Relaxed crystal structures

Li3PS4 (Pmn21), relaxed in HSE06:
{"group": "Pmn2_1", "cell": {"a": 7.737, "b": 6.592, "c": 6.18}, "sites": [["Li", "2a", 0, 0.1448, 0.01], ["Li", "4b", 0.2434, 0.3162, 0.5012], ["P", "2a", 0, 0.8181, 0.4998], ["S", "2a", 0, 0.1106, 0.6099], ["S", "2a", 0, 0.8096, 0.1687], ["S", "4b", 0.2172, 0.6735, 0.609]]}

KLi2PS4 (I-42m), relaxed in HSE06:
{"group": "I-42m", "cell": {"a": 6.483, "c": 8.203}, "sites": [["K", "2a", 0, 0, 0], ["P", "2b", 0, 0, 0.5], ["Li", "4d", 0, 0.5, 0.25], ["S", "8i", 0.1827, 0.1827, 0.3566]]}

Li3PS4 (P-43m), relaxed in HSE06:
{"group": "P-43m", "cell": {"a": 5.993}, "sites": [["P", "1a", 0, 0, 0], ["Li", "3d", 0.5, 0, 0], ["S", "4e", 0.1969, 0.1969, 0.1969]]}

NaLi2PS4 (P-42m), relaxed in HSE06:
{"group": "P-42m", "cell": {"a": 6.016, "c": 6.769}, "sites": [["P", "1a", 0, 0, 0], ["Li", "2e", 0.5, 0, 0], ["Na", "1c", 0, 0, 0.5], ["S", "4n", 0.1986, 0.1986, 0.1706]]}

Na3PS4 (P-43m), relaxed in HSE06:
{"group": "P-43m", "cell": {"a": 6.815}, "sites": [["P", "1a", 0, 0, 0], ["Na", "3d", 0.5, 0, 0], ["S", "4e", 0.1739, 0.1739, 0.1739]]}

Na2LiPS4 (P-42m), relaxed in HSE06:
{"group": "P-42m", "cell": {"a": 6.788, "c": 6.041}, "sites": [["P", "1a", 0, 0, 0], ["Na", "2e", 0.5, 0, 0], ["Li", "1c", 0, 0, 0.5], ["S", "4n", 0.1724, 0.1724, 0.2002]]}

K2LiPS4 (P-42m), relaxed in HSE06:
{"group": "P-42m", "cell": {"a": 7.612, "c": 6.068}, "sites": [["P", "1a", 0, 0, 0], ["K", "2e", 0.5, 0, 0], ["Li", "1c", 0, 0, 0.5], ["S", "4n", 0.153, 0.153, 0.2014]]}

Na2LiPS4 (I-42m), relaxed in HSE06:
{"group": "I-42m", "cell": {"a": 7.112, "c": 6.325}, "sites": [["Na", "4c", 0, 0.5, 0], ["Li", "2a", 0, 0, 0], ["P", "2b", 0, 0, 0.5], ["S", "8i", 0.1634, 0.1634, 0.3061]]}

Na2LiPS4 (I-4), relaxed in HSE06:
{"group": "I-4", "cell": {"a": 6.74, "c": 7.567}, "sites": [["Na", "2a", 0, 0, 0], ["P", "2b", 0, 0, 0.5], ["Li", "2c", 0, 0.5, 0.25], ["Na", "2d", 0, 0.5, 0.75], ["S", "8g", 0.1581, 0.1948, 0.3476]]}
